Relaxed point defects in MgZn2Te3 (Cc)

Each is one defect in a periodic cell, named by the atoms that it adds and removes. Nearby atoms may have rearranged, and its site needn't be the most stable one. Unless it was free, the lattice is the bulk crystal's, which may come from another functional.

One interstitial H atom (HMg8Te24Zn16, charge +1), loosely relaxed in r2SCAN+rVV10:
49
Lattice="-6.297 6.5934 7.1425 -6.297 -6.5934 7.1425 8.8901 6.5934 7.1543" pbc="T T T"
Mg -1.262 -1.153 3.551
Te 1.186 3.148 4.091
Te -2.55 1.15 4.384
H 0.993 2.887 5.759
Mg -2.548 1.091 7.14
Zn -2.534 5.403 7.097
Zn 5.1 5.52 7.159
Zn 1.313 3.269 7.793
Te -3.817 -1.236 7.979
Te -3.849 3.346 8.047
Te -0.027 5.446 7.962
Te 7.595 5.376 7.961
Te 0.082 1.017 8.073
Te 3.852 3.371 8.109
Zn -7.73 -3.288 10.559
Zn -3.691 7.533 10.596
Mg -3.704 -1.017 10.729
Zn -7.571 1.078 10.69
Zn 0.035 1.069 10.744
Zn -3.763 3.326 10.692
Mg 0.027 5.488 10.745
Zn 3.835 7.659 10.729
Zn 3.868 3.318 10.78
Te -5.077 1.206 11.539
Te 2.547 1.165 11.512
Te -1.266 7.795 11.539
Te -8.738 -1.112 11.605
Te -8.842 3.184 11.644
Te -1.28 3.191 11.592
Te -4.95 5.488 11.629
Te 2.651 5.488 11.641
Te 2.53 9.767 11.626
Te -1.129 -1.109 11.664
Zn -1.238 3.217 14.234
Mg 2.584 1.075 14.264
Mg -4.984 1.151 14.29
Zn -8.787 3.236 14.284
Zn -4.964 5.458 14.269
Zn 2.576 5.492 14.282
Mg -1.22 7.664 14.29
Zn 2.556 9.813 14.266
Te -9.965 1.026 15.125
Te 1.253 3.355 15.106
Te -2.492 5.363 15.101
Te -2.391 1.069 15.223
Te -6.315 3.393 15.211
Te 1.389 7.652 15.208
Zn -6.239 3.327 17.854
Mg -2.471 5.44 17.856

One interstitial H atom (HMg16Te48Zn32, charge -1), relaxed in r2SCAN+rVV10:
97
Lattice="5.0005 0 -14.2909 -15.1871 0 -0.0118 -7.5936 13.1869 -0.0059" pbc="T T T"
Mg -10.17 1.129 -14.287
Mg -2.579 1.134 -14.287
Zn -6.381 3.236 -14.282
Zn -10.143 5.509 -14.293
Mg -6.379 7.729 -14.282
Zn -10.147 9.852 -14.295
Zn -6.356 12.11 -14.29
Mg -14.016 7.689 -13.94
Te -0.146 5.273 -13.582
Te -7.644 5.406 -13.471
Te -15.34 10.091 -13.469
Te -11.458 12.001 -13.487
Te -3.875 12.016 -13.452
Te 0.033 1.07 -13.359
Te -11.475 3.404 -13.381
Te -3.904 3.382 -13.364
Te -11.284 7.681 -13.353
Te -3.757 7.669 -13.368
Te -7.664 10.004 -13.373
Te -7.567 1.096 -13.334
H -14.134 7.517 -11.842
Zn -14.737 8.936 -11.177
Mg 0.092 5.763 -10.881
Zn -7.658 1.006 -10.65
Zn -0.02 1.173 -10.701
Zn -11.405 3.335 -10.714
Zn -3.734 3.344 -10.7
Mg -7.598 5.441 -10.708
Zn -11.277 7.678 -10.694
Zn -3.886 7.698 -10.715
Zn -7.588 9.99 -10.713
Mg -11.44 12.071 -10.727
Mg -3.677 12.083 -10.671
Te -5.097 1.216 -9.911
Te 2.498 1.177 -9.911
Te -8.786 7.794 -9.87
Te -16.265 11.951 -9.852
Te -8.919 3.192 -9.803
Te -1.228 3.351 -9.848
Te -12.542 5.523 -9.793
Te -4.994 5.492 -9.778
Te -1.446 7.787 -9.779
Te -12.646 9.755 -9.8
Te -5.114 9.845 -9.793
Te -8.81 12.151 -9.809
Zn -16.452 12.103 -7.278
Mg -12.641 1.135 -7.168
Mg -5.058 1.12 -7.16
Zn -8.846 3.251 -7.156
Zn -1.241 3.291 -7.205
Zn -12.635 5.5 -7.162
Zn -12.657 9.854 -7.151
Zn -8.845 12.112 -7.162
Zn -5.035 5.515 -7.132
Mg -16.468 7.734 -7.069
Mg -8.816 7.729 -7.115
Zn -5.034 9.856 -7.139
Te -2.427 1.113 -6.254
Te -10.13 5.416 -6.336
Te -2.547 5.4 -6.271
Te -13.954 12.005 -6.341
Te -6.344 12.01 -6.327
Te -10.027 1.084 -6.235
Te -13.95 3.397 -6.237
Te -6.354 3.396 -6.226
Te -13.825 7.676 -6.22
Te -6.202 7.69 -6.169
Te -17.753 10.021 -6.193
Te -10.157 9.999 -6.241
Zn -10.096 1.102 -3.606
Zn -2.498 1.108 -3.611
Zn -13.892 3.337 -3.589
Zn -6.303 3.342 -3.57
Mg -10.125 5.474 -3.587
Zn -13.89 7.706 -3.572
Zn -10.099 9.952 -3.588
Mg -13.901 12.067 -3.592
Mg -6.311 12.068 -3.567
Mg -2.529 5.521 -3.51
Zn -6.219 7.695 -3.51
Zn -17.728 9.9 -3.542
Te -7.596 1.192 -2.754
Te -11.388 7.798 -2.751
Te -0.006 1.195 -2.749
Te -3.809 3.197 -2.681
Te -15.072 5.514 -2.653
Te -7.507 5.52 -2.688
Te -15.209 9.805 -2.656
Te -7.621 9.797 -2.67
Te -18.878 12.123 -2.668
Te -11.282 12.12 -2.656
Te -11.413 3.201 -2.649
Te -3.779 7.791 -2.549
Zn -7.637 5.469 -0.054
Zn -3.759 3.192 -0.043
Zn -7.627 9.863 -0.026
Zn -18.957 12.146 -0.029

One interstitial Na atom (Mg16NaTe48Zn32, charge +1), relaxed in r2SCAN+rVV10:
97
Lattice="5.0005 0 -14.2909 -15.1871 0 -0.0118 -7.5936 13.1869 -0.0059" pbc="T T T"
Mg -10.191 1.127 -14.3
Mg -2.594 1.143 -14.294
Zn -2.587 5.5 -14.293
Te -7.681 5.401 -13.48
Te -0.085 5.399 -13.477
Te -11.478 11.999 -13.455
Te -3.88 11.998 -13.476
Te -7.572 1.087 -13.369
Te 0.016 1.08 -13.372
Te -11.505 3.392 -13.385
Te -3.908 3.401 -13.373
Te -11.375 7.662 -13.382
Te -3.767 7.681 -13.368
Te -15.299 9.993 -13.391
Te -7.67 9.981 -13.393
Na -10.176 9.89 -11.619
Zn -15.232 9.942 -10.753
Zn -7.695 1.12 -10.734
Zn -0.055 1.088 -10.737
Zn -11.449 3.309 -10.744
Zn -3.828 3.415 -10.733
Mg -7.625 5.433 -10.733
Mg -0.09 5.455 -10.728
Zn -11.494 7.543 -10.664
Zn -3.806 7.687 -10.734
Zn -7.475 9.922 -10.669
Mg -3.823 12.089 -10.727
Mg -11.588 12.294 -10.634
Te 2.439 1.176 -9.894
Te -8.909 7.753 -9.877
Te -1.314 7.793 -9.898
Te -5.224 1.359 -9.835
Te -8.985 3.214 -9.793
Te -1.363 3.182 -9.794
Te -12.674 5.438 -9.768
Te -5.024 5.553 -9.781
Te -12.726 9.81 -9.819
Te -5.065 9.805 -9.759
Te -16.401 12.105 -9.802
Te -8.859 12.086 -9.812
Mg -16.491 7.718 -7.152
Zn -16.48 12.102 -7.155
Mg -12.692 1.126 -7.146
Mg -5.107 1.158 -7.082
Zn -8.895 3.256 -7.138
Zn -1.301 3.251 -7.14
Zn -12.691 5.481 -7.115
Zn -5.082 5.507 -7.131
Mg -8.894 7.717 -7.099
Zn -12.675 9.848 -7.144
Zn -5.092 9.851 -7.102
Zn -8.895 12.083 -7.141
Te -13.972 11.999 -6.353
Te -10.187 5.404 -6.322
Te -2.582 5.404 -6.325
Te -6.394 12.003 -6.331
Te -10.075 1.083 -6.223
Te -2.477 1.076 -6.218
Te -14.007 3.383 -6.224
Te -6.417 3.422 -6.204
Te -13.869 7.678 -6.24
Te -6.274 7.679 -6.206
Te -17.787 9.995 -6.241
Te -10.203 9.988 -6.222
Zn -10.136 1.103 -3.579
Zn -2.537 1.098 -3.568
Zn -13.934 3.33 -3.576
Zn -6.345 3.353 -3.556
Mg -10.143 5.465 -3.565
Mg -2.551 5.464 -3.568
Zn -13.91 7.66 -3.597
Zn -6.338 7.69 -3.56
Zn -17.768 9.942 -3.6
Zn -10.132 9.935 -3.572
Mg -13.924 12.092 -3.598
Mg -6.349 12.065 -3.57
Te -7.636 1.194 -2.754
Te -11.424 7.786 -2.761
Te -3.831 7.782 -2.753
Te -15.248 9.796 -2.758
Te -0.04 1.188 -2.747
Te -11.451 3.199 -2.658
Te -3.856 3.198 -2.655
Te -15.118 5.506 -2.659
Te -7.649 9.796 -2.658
Te -18.915 12.113 -2.653
Te -11.318 12.105 -2.655
Te -7.53 5.519 -2.637
Zn -15.181 9.839 -0.183
Zn -11.389 3.253 -0.015
Zn -3.799 3.25 -0.011
Zn -15.171 5.47 -0.023
Mg -19.014 7.721 -0.015
Mg -11.373 7.691 -0.013
Zn -7.597 9.851 -0.015
Zn -18.998 12.094 -0.015
Zn -11.367 12.119 -0.019

One interstitial Na atom (Mg16NaTe48Zn32, charge -1), relaxed in r2SCAN+rVV10:
97
Lattice="5.0005 0 -14.2909 -15.1871 0 -0.0118 -7.5936 13.1869 -0.0059" pbc="T T T"
Zn -6.337 3.243 -14.28
Zn 1.201 3.28 -14.287
Zn -10.199 5.462 -14.276
Zn -2.61 5.451 -14.27
Mg -13.976 7.704 -14.304
Zn -2.602 9.813 -14.293
Zn -14.072 12.117 -14.278
Te -7.673 5.383 -13.483
Te -0.109 5.41 -13.473
Te -3.822 11.995 -13.461
Te -3.839 3.287 -13.411
Te -11.513 3.355 -13.374
Te -11.406 7.589 -13.393
Te -3.783 7.647 -13.369
Te -15.309 9.961 -13.386
Te -7.616 1.129 -13.348
Te 0.05 1.125 -13.335
Te -7.468 9.983 -13.31
Te -11.672 12.117 -13.308
Na -10.162 9.88 -12.102
Zn -3.85 3.365 -10.777
Zn -11.539 7.498 -10.783
Zn -7.689 1.121 -10.713
Zn -0.063 1.082 -10.716
Zn -11.477 3.296 -10.737
Mg -7.654 5.476 -10.735
Mg -0.097 5.455 -10.725
Zn -3.826 7.694 -10.736
Zn -15.211 9.935 -10.746
Zn -7.479 9.927 -10.665
Mg -3.81 12.066 -10.715
Mg -11.629 12.259 -10.586
Te 2.436 1.144 -9.874
Te -8.96 7.785 -9.922
Te -1.331 7.788 -9.89
Te -5.24 1.352 -9.763
Te -8.998 3.23 -9.799
Te -1.382 3.188 -9.8
Te -5.031 5.533 -9.818
Te -12.722 9.77 -9.819
Te -16.391 12.099 -9.776
Te -8.883 12.074 -9.837
Te -12.694 5.414 -9.745
Te -5.065 9.804 -9.722
Zn -1.33 3.261 -7.151
Zn -5.101 5.517 -7.175
Mg -8.926 7.722 -7.158
Zn -12.731 9.861 -7.153
Zn -8.931 12.073 -7.176
Mg -12.724 1.111 -7.138
Zn -8.926 3.252 -7.148
Zn -12.713 5.477 -7.11
Mg -16.521 7.731 -7.143
Zn -5.093 9.855 -7.079
Zn -16.447 12.087 -7.119
Mg -5.172 1.119 -7.02
Te -10.202 5.407 -6.321
Te -2.611 5.412 -6.316
Te -13.898 7.664 -6.253
Te -6.433 11.995 -6.323
Te -10.104 1.071 -6.246
Te -2.506 1.082 -6.24
Te -14.034 3.373 -6.217
Te -6.439 3.444 -6.235
Te -6.308 7.677 -6.225
Te -17.802 10.001 -6.214
Te -10.233 9.981 -6.236
Te -13.991 11.972 -6.19
Zn -10.198 1.114 -3.595
Zn -2.555 1.092 -3.592
Zn -13.967 3.34 -3.56
Zn -6.389 3.411 -3.595
Mg -10.191 5.486 -3.559
Zn -14.022 7.702 -3.613
Zn -6.36 7.679 -3.567
Zn -17.703 9.92 -3.564
Zn -10.143 9.938 -3.575
Mg -6.357 12.056 -3.559
Mg -2.577 5.463 -3.547
Mg -14.039 12.021 -3.331
Te -7.705 1.287 -2.862
Te -0.058 1.18 -2.757
Te -11.487 7.802 -2.785
Te -3.872 7.774 -2.761
Te -3.895 3.193 -2.658
Te -7.661 9.789 -2.657
Te -11.297 12.112 -2.671
Te -11.486 3.212 -2.648
Te -15.145 5.487 -2.644
Te -7.577 5.542 -2.629
Te -15.331 9.662 -2.572
Te -18.934 12.101 -2.644
Zn -14.218 11.562 -0.649
Mg -7.514 0.926 -0.131
Mg -15.197 1.126 -0.016
Mg -11.389 7.678 -0.034
Zn -11.326 12.165 -0.014

One interstitial Na atom (Mg16NaTe48Zn32, atomic moments summing to 0.5 μB), relaxed in r2SCAN+rVV10:
97
Lattice="5.0005 0 -14.2909 -15.1871 0 -0.0118 -7.5936 13.1869 -0.0059" pbc="T T T"
Zn -6.369 3.261 -14.294
Zn -10.207 5.478 -14.281
Zn -2.592 5.487 -14.284
Mg -13.968 7.69 -14.291
Zn -6.275 12.159 -14.282
Te -7.687 5.395 -13.48
Te -0.099 5.393 -13.472
Te -3.793 12.008 -13.462
Te -7.575 1.109 -13.353
Te 0.039 1.089 -13.354
Te -11.509 3.362 -13.377
Te -3.881 3.374 -13.388
Te -11.389 7.622 -13.417
Te -3.773 7.671 -13.365
Te -15.284 9.965 -13.39
Te -11.579 12.109 -13.373
Te -7.516 10.016 -13.335
Na -10.173 9.844 -11.968
Zn -11.546 7.479 -10.809
Zn -7.696 1.116 -10.718
Zn -0.061 1.077 -10.722
Zn -11.466 3.301 -10.74
Zn -3.84 3.381 -10.749
Mg -0.094 5.443 -10.724
Mg -7.646 5.465 -10.734
Zn -3.812 7.68 -10.727
Zn -15.207 9.935 -10.747
Mg -3.819 12.072 -10.711
Zn -7.497 9.914 -10.64
Mg -11.591 12.25 -10.591
Te 2.436 1.158 -9.881
Te -8.963 7.771 -9.914
Te -1.317 7.79 -9.892
Te -5.23 1.339 -9.807
Te -8.988 3.221 -9.797
Te -1.376 3.172 -9.788
Te -5.031 5.532 -9.798
Te -12.706 9.766 -9.838
Te -16.397 12.092 -9.788
Te -8.87 12.069 -9.815
Te -12.689 5.416 -9.747
Te -5.072 9.794 -9.74
Zn -12.696 9.828 -7.169
Mg -12.702 1.114 -7.138
Mg -5.135 1.137 -7.061
Zn -8.909 3.248 -7.144
Zn -1.318 3.242 -7.135
Zn -12.701 5.473 -7.109
Zn -5.098 5.502 -7.15
Mg -16.504 7.714 -7.143
Mg -8.921 7.716 -7.145
Zn -5.09 9.84 -7.091
Zn -16.467 12.086 -7.138
Zn -8.913 12.073 -7.147
Te -10.194 5.399 -6.319
Te -2.6 5.398 -6.319
Te -13.97 11.976 -6.304
Te -6.409 11.99 -6.326
Te -10.085 1.072 -6.226
Te -2.495 1.07 -6.217
Te -14.02 3.37 -6.218
Te -6.43 3.423 -6.213
Te -13.882 7.661 -6.236
Te -6.303 7.67 -6.221
Te -17.797 9.989 -6.22
Te -10.219 9.976 -6.223
Zn -10.147 1.105 -3.578
Zn -2.562 1.08 -3.567
Zn -13.952 3.326 -3.57
Zn -6.367 3.359 -3.567
Mg -10.17 5.464 -3.562
Mg -2.562 5.463 -3.557
Zn -13.952 7.662 -3.587
Zn -6.362 7.669 -3.571
Zn -17.774 9.927 -3.572
Zn -10.146 9.938 -3.567
Mg -6.369 12.054 -3.565
Mg -13.987 12.007 -3.511
Te -7.651 1.2 -2.787
Te -0.058 1.177 -2.752
Te -11.449 7.787 -2.766
Te -3.869 7.769 -2.751
Te -11.468 3.194 -2.653
Te -3.878 3.192 -2.654
Te -15.307 9.71 -2.668
Te -7.661 9.779 -2.657
Te -18.933 12.111 -2.652
Te -15.132 5.484 -2.646
Te -7.558 5.512 -2.633
Te -11.323 12.103 -2.644
Zn -14.468 11.182 -0.577
Mg -15.168 1.143 -0.013
Mg -7.559 1.09 -0.037
Zn -3.796 3.263 -0.003
Mg -11.384 7.686 -0.016
Zn -7.576 9.827 -0.008
Zn -19.048 12.101 -0.015

One interstitial P atom (Mg8PTe24Zn16, charge -3), relaxed in r2SCAN+rVV10:
49
Lattice="-6.297 6.5934 7.1425 -6.297 -6.5934 7.1425 8.8901 6.5934 7.1543" pbc="T T T"
Mg -1.297 -1.029 3.651
Zn -1.165 3.311 3.756
Te -2.571 1.245 4.625
Te 1.351 3.218 4.57
Mg -6.193 -5.656 7.202
Zn -2.596 -3.23 7.157
Zn -6.195 -1.11 7.166
Zn 4.915 5.546 7.17
Zn 1.345 3.371 7.256
Te -4.609 3.61 7.433
Zn -2.08 5.397 7.4
Mg -2.466 1.825 7.499
Te 0.604 5.852 7.731
Te -3.682 -0.923 7.918
Te 7.366 5.439 8.031
Te 0.257 1.084 8.109
Te 3.86 3.294 8.103
Te -7.268 -3.29 8.269
P -1.739 3.781 9.012
Zn -3.817 3.616 9.969
Mg -0.148 5.107 10.422
Mg -3.815 -1.041 10.678
Zn -3.759 7.68 10.682
Zn -7.505 1.096 10.753
Zn 0.064 1.134 10.82
Zn 3.835 3.291 10.767
Zn 3.778 7.603 10.917
Te -4.936 1.447 11.222
Te -1.249 7.572 11.474
Te 2.244 9.715 11.492
Te -1.204 -1.127 11.636
Te 2.625 1.077 11.602
Te -8.862 3.228 11.64
Te -4.935 5.501 11.592
Te 2.522 5.402 11.671
Te -8.602 -1.075 11.793
Te -1.126 3.053 12.117
Mg -4.611 1.564 13.955
Zn 1.889 9.701 14.131
Mg -1.374 7.528 14.237
Zn -4.913 5.52 14.298
Zn -0.83 3.149 14.625
Te -6.365 3.427 15.077
Te -9.861 1.057 15.189
Te 1.178 7.472 15.248
Te -2.453 5.232 15.283
Te -2.307 1.139 15.427
Zn -6.488 3.225 17.703
Mg -2.376 5.306 18.086

One interstitial P atom (Mg8PTe24Zn16, charge -1), loosely relaxed in r2SCAN+rVV10:
49
Lattice="-6.297 6.5934 7.1425 -6.297 -6.5934 7.1425 8.8901 6.5934 7.1543" pbc="T T T"
Mg -1.214 -1.153 3.605
Zn -1.164 3.333 3.653
Te -2.459 1.162 4.415
Te 1.327 3.211 4.546
Te -4.487 3.515 6.788
Zn -2.57 -3.296 7.138
Mg -6.219 -5.625 7.17
Zn -6.181 -1.136 7.179
Mg -2.477 1.412 7.229
Zn 1.385 3.241 7.212
Zn 4.995 5.532 7.184
Zn -2.085 5.535 7.421
Te -3.692 -1.048 7.966
Te 7.461 5.388 8.011
Te 0.462 5.595 7.989
Te 0.205 1.061 8.097
Te 3.862 3.327 8.106
P -2.712 3.573 8.523
Mg -3.762 -1.076 10.72
Zn 0.118 1.083 10.748
Zn -3.529 3.507 10.662
Mg 0.165 5.474 10.723
Zn -3.762 7.665 10.729
Zn -7.444 1.111 10.756
Zn 3.867 3.256 10.76
Zn 3.892 7.678 10.768
Te -4.91 1.345 11.409
Te 2.257 9.667 11.465
Te 2.634 1.062 11.575
Te -8.835 3.183 11.642
Te -1.274 7.696 11.568
Te -1.164 -1.068 11.667
Te -4.903 5.503 11.701
Te 2.758 5.468 11.697
Te -8.484 -1.04 11.791
Te -1.07 3.223 11.772
Mg -4.821 1.346 14.162
Zn 1.938 9.677 14.188
Mg -1.32 7.564 14.333
Zn -0.985 3.283 14.403
Zn -4.903 5.483 14.377
Te -6.374 3.407 15.141
Te -9.9 1.049 15.234
Te -2.301 1.164 15.251
Te 1.486 3.313 15.295
Te -2.451 5.277 15.344
Te 1.26 7.468 15.276
Zn -6.493 3.308 17.758
Mg -2.296 5.247 18.234

One interstitial P atom (Mg8PTe24Zn16, charge +3), relaxed in r2SCAN+rVV10:
49
Lattice="-6.297 6.5934 7.1425 -6.297 -6.5934 7.1425 8.8901 6.5934 7.1543" pbc="T T T"
Mg -1.553 -0.856 3.787
Te 1.265 3.161 4.499
Te -2.63 1.479 4.553
Mg -6.268 -5.4 7.125
Zn -6.267 -1.132 7.12
Zn 1.3 3.232 7.13
Zn 4.871 5.425 7.123
Zn -2.427 5.715 7.068
Mg -2.584 1.081 7.285
Te 0.012 5.381 7.918
Te -3.802 -1.223 8.008
Te 0.065 1.098 8.068
Te 3.757 3.321 8.102
Te -3.887 3.577 8.057
P -5.918 3.917 9.622
Zn -3.699 7.755 10.587
Zn -7.466 -3.137 10.712
Zn 0.137 1.062 10.713
Zn -7.5 1.15 10.699
Zn 3.829 3.339 10.741
Mg 0.128 5.53 10.659
Zn 3.842 7.683 10.737
Mg -3.668 -1.194 10.754
Zn -3.477 3.215 10.955
Te 2.494 9.84 11.432
Te -4.974 1.162 11.516
Te 2.607 1.16 11.541
Te -4.943 5.486 11.482
Te -1.259 7.75 11.51
Te -8.708 -1.003 11.595
Te -8.827 3.259 11.582
Te -1.054 -1.081 11.689
Te -1.047 3.221 11.661
Te 2.703 5.521 11.652
Zn 2.45 9.71 13.969
Zn -8.77 3.327 14.215
Mg -4.928 1.078 14.298
Zn -1.165 3.242 14.305
Mg -1.194 7.729 14.251
Zn -5.059 5.455 14.606
Te -2.502 5.409 14.99
Te -9.968 1.182 15.136
Te -2.304 1.07 15.24
Te -6.329 3.303 15.172
Te 1.288 3.408 15.242
Te 1.429 7.656 15.194
Te 1.389 11.97 15.204
Zn -6.343 3.307 17.815
Mg -2.405 5.509 17.758

One interstitial P atom (Mg8PTe24Zn16, charge -2, atomic moments summing to 0.6 μB), relaxed in r2SCAN+rVV10:
49
Lattice="-6.297 6.5934 7.1425 -6.297 -6.5934 7.1425 8.8901 6.5934 7.1543" pbc="T T T"
Mg -1.153 -1.138 3.696
Zn -1.067 3.33 3.722
Te 1.465 3.485 4.308
Te -2.523 1.189 4.36
Zn 1.307 3.213 6.896
Mg -2.521 1.163 7.138
Zn -2.591 5.441 7.138
Mg -6.347 -5.481 7.203
Zn 4.995 5.464 7.338
Te 0.269 0.894 7.408
Te -3.857 -1.217 7.811
Te -4.098 3.407 7.803
Te -0.078 5.238 7.982
Te 3.7 3.334 8.132
Te 7.499 5.442 8.086
P -1.555 1.806 9.412
Mg -3.026 -0.152 10.221
Zn -3.399 3.08 10.457
Zn -7.552 1.062 10.7
Zn 3.795 3.31 10.776
Mg -0.05 5.306 10.76
Zn 3.842 7.644 10.802
Zn -3.858 7.734 10.782
Zn -0.162 1.196 11.121
Te -4.751 5.308 11.441
Te -5.074 1.189 11.545
Te -1.287 7.702 11.522
Te -8.742 -1.104 11.64
Te 2.444 1.21 11.61
Te -8.875 3.18 11.606
Te 2.431 9.747 11.596
Te 2.589 5.482 11.67
Te -1.092 -1.213 11.874
Te -1.253 3.358 12.257
Zn -4.863 5.238 14.066
Zn 2.333 9.905 14.216
Mg -5.115 0.985 14.296
Zn -8.852 3.209 14.254
Zn 2.503 5.464 14.314
Mg -1.298 7.676 14.286
Zn -1.222 3.312 14.807
Te -10.012 1.054 15.222
Te -6.36 3.324 15.17
Te 1.314 7.659 15.202
Te -2.52 1.056 15.321
Te -2.575 5.457 15.349
Te 1.321 3.369 15.382
Zn -6.342 3.279 17.829
Mg -2.536 5.482 18.076

One interstitial P atom (Mg8PTe24Zn16, atomic moments summing to 0.5 μB), loosely relaxed in r2SCAN+rVV10:
49
Lattice="-6.297 6.5934 7.1425 -6.297 -6.5934 7.1425 8.8901 6.5934 7.1543" pbc="T T T"
Mg -1.227 -1.123 3.617
Zn -1.17 3.347 3.665
Te -2.498 1.203 4.459
Te 1.317 3.193 4.544
Te -4.496 3.509 6.891
Zn -2.55 -3.31 7.13
Mg -6.208 -5.579 7.167
Zn -6.193 -1.149 7.183
Zn 1.407 3.275 7.193
Zn 5.066 5.503 7.168
Mg -2.419 1.309 7.271
Zn -2.054 5.567 7.353
Te -3.704 -1.081 7.986
Te 7.554 5.363 8.002
Te 0.453 5.597 8.006
Te 0.222 1.102 8.112
Te 3.875 3.345 8.107
P -2.755 3.614 8.54
Mg -3.75 -1.106 10.738
Zn -3.525 3.408 10.736
Mg 0.159 5.489 10.743
Zn -3.751 7.663 10.721
Zn -7.476 1.132 10.774
Zn 0.134 1.086 10.766
Zn 3.873 3.287 10.755
Zn 3.869 7.68 10.765
Te -4.934 1.298 11.43
Te 2.285 9.707 11.47
Te 2.644 1.098 11.575
Te -8.836 3.21 11.64
Te -1.269 7.72 11.564
Te -1.145 -1.063 11.662
Te -4.893 5.484 11.658
Te 2.749 5.481 11.706
Te -8.538 -1.038 11.779
Te -1.067 3.222 11.775
Zn 1.882 9.594 14.146
Mg -4.791 1.338 14.185
Zn -4.954 5.481 14.325
Mg -1.34 7.58 14.32
Zn -1.003 3.279 14.405
Te -6.362 3.403 15.138
Te -9.885 1.043 15.227
Te -2.258 1.128 15.258
Te 1.462 3.318 15.312
Te -2.494 5.285 15.272
Te 1.231 7.433 15.298
Zn -6.479 3.318 17.752
Mg -2.327 5.315 18.096

One interstitial P atom (Mg8PTe24Zn16, charge +2, atomic moments summing to 0.5 μB), relaxed in r2SCAN+rVV10:
49
Lattice="-6.297 6.5934 7.1425 -6.297 -6.5934 7.1425 8.8901 6.5934 7.1543" pbc="T T T"
Mg -1.301 -1.04 3.555
Zn -1.315 3.28 3.58
Te -2.605 1.195 4.499
Te 1.168 3.1 4.509
Zn 1.34 3.261 7.136
Zn -2.509 5.537 7.094
Mg -6.287 -5.474 7.159
Zn 5.087 5.526 7.222
Mg -2.501 1.115 7.302
Te -0.004 5.39 7.884
Te -3.811 -1.225 7.955
Te 0.18 1.078 8.029
Te -3.839 3.437 7.99
Te 3.805 3.392 8.041
Te 7.59 5.422 7.957
Zn -7.692 1.108 10.596
Zn 0.353 1.076 10.615
Zn -3.963 3.499 10.582
Mg 0.083 5.574 10.591
Mg -3.853 -1.326 10.686
P -2.398 1.156 10.75
Zn 3.898 3.392 10.68
Zn -3.737 7.695 10.65
Zn 3.805 7.672 10.795
Te -5.067 1.178 11.506
Te -1.262 7.812 11.503
Te -8.697 -1.09 11.609
Te 2.709 1.199 11.561
Te -8.818 3.248 11.602
Te -4.98 5.582 11.645
Te 2.522 9.84 11.613
Te -1.095 -1.064 11.655
Te -1.219 3.195 11.719
Te 2.62 5.471 11.661
Zn -8.809 3.25 14.241
Mg -4.985 1.117 14.308
Zn -4.95 5.477 14.283
Zn 2.576 5.468 14.306
Mg -1.179 7.736 14.259
Zn 2.551 9.876 14.257
Zn -1.196 3.21 14.46
Te -6.312 3.396 15.121
Te -2.458 5.418 15.06
Te -9.967 1.094 15.177
Te 1.296 3.363 15.234
Te 1.428 7.68 15.158
Te -2.41 1.068 15.275
Zn -6.189 3.257 17.716
Mg -2.397 5.454 17.811

One interstitial Li atom (LiMg16Te48Zn32, charge +1), relaxed in r2SCAN+rVV10:
97
Lattice="5.0005 0 -14.2909 -15.1871 0 -0.0118 -7.5936 13.1869 -0.0059" pbc="T T T"
Mg -10.187 1.126 -14.298
Mg -2.594 1.127 -14.284
Zn -13.98 12.084 -14.294
Te -7.673 5.401 -13.482
Te -0.079 5.404 -13.477
Te -3.884 11.996 -13.475
Te -7.562 1.081 -13.372
Te 0.02 1.085 -13.372
Te -11.498 3.397 -13.383
Te -3.9 3.397 -13.373
Te -11.361 7.679 -13.37
Te -3.767 7.681 -13.369
Te -15.298 9.991 -13.389
Te -7.7 9.983 -13.376
Te -11.458 11.969 -13.425
Li -10.15 9.841 -11.644
Zn -15.219 9.946 -10.752
Zn -7.686 1.12 -10.735
Zn -0.053 1.087 -10.738
Zn -11.442 3.321 -10.74
Zn -3.829 3.408 -10.731
Mg -7.628 5.45 -10.736
Mg -0.081 5.459 -10.726
Zn -11.483 7.582 -10.687
Zn -3.806 7.694 -10.732
Zn -7.512 9.935 -10.686
Mg -3.823 12.087 -10.725
Mg -11.554 12.258 -10.638
Te 2.443 1.183 -9.896
Te -8.926 7.787 -9.908
Te -1.309 7.799 -9.899
Te -5.207 1.332 -9.848
Te -8.973 3.22 -9.796
Te -1.36 3.183 -9.795
Te -12.658 5.465 -9.78
Te -5.025 5.552 -9.785
Te -12.698 9.816 -9.839
Te -5.09 9.808 -9.776
Te -16.397 12.105 -9.804
Te -8.862 12.075 -9.826
Mg -16.489 7.722 -7.152
Zn -12.666 9.849 -7.157
Zn -16.474 12.101 -7.156
Mg -12.687 1.131 -7.148
Mg -5.104 1.155 -7.093
Zn -8.892 3.258 -7.14
Zn -1.297 3.253 -7.141
Zn -12.688 5.488 -7.124
Zn -5.081 5.505 -7.135
Mg -8.894 7.727 -7.12
Zn -5.094 9.855 -7.115
Zn -8.891 12.084 -7.149
Te -13.967 11.995 -6.354
Te -10.182 5.412 -6.332
Te -2.58 5.405 -6.328
Te -6.391 12.007 -6.333
Te -10.07 1.084 -6.224
Te -2.475 1.075 -6.221
Te -14.003 3.39 -6.227
Te -6.413 3.419 -6.206
Te -13.865 7.685 -6.243
Te -6.274 7.68 -6.216
Te -17.789 9.997 -6.24
Te -10.198 9.993 -6.223
Zn -10.132 1.103 -3.578
Zn -2.533 1.093 -3.569
Zn -13.933 3.334 -3.576
Zn -6.342 3.346 -3.557
Mg -10.14 5.469 -3.571
Mg -2.549 5.463 -3.57
Zn -13.91 7.669 -3.597
Zn -6.336 7.69 -3.567
Zn -17.76 9.943 -3.597
Zn -10.128 9.936 -3.573
Mg -13.923 12.085 -3.597
Mg -6.341 12.066 -3.569
Te -11.422 7.789 -2.758
Te -3.829 7.783 -2.754
Te -7.634 1.189 -2.747
Te -0.036 1.189 -2.748
Te -11.447 3.201 -2.66
Te -3.852 3.194 -2.656
Te -15.117 5.512 -2.657
Te -15.245 9.796 -2.732
Te -7.645 9.796 -2.659
Te -7.525 5.515 -2.642
Te -18.906 12.113 -2.643
Te -11.318 12.101 -2.65
Zn -15.18 9.839 -0.146
Zn -11.381 3.251 -0.015
Zn -3.793 3.255 -0.012
Zn -15.164 5.476 -0.019
Zn -7.584 5.499 -0.005
Mg -19.005 7.725 -0.014
Mg -11.378 7.7 -0.008
Zn -7.596 9.851 -0.015
Zn -11.375 12.116 -0.012
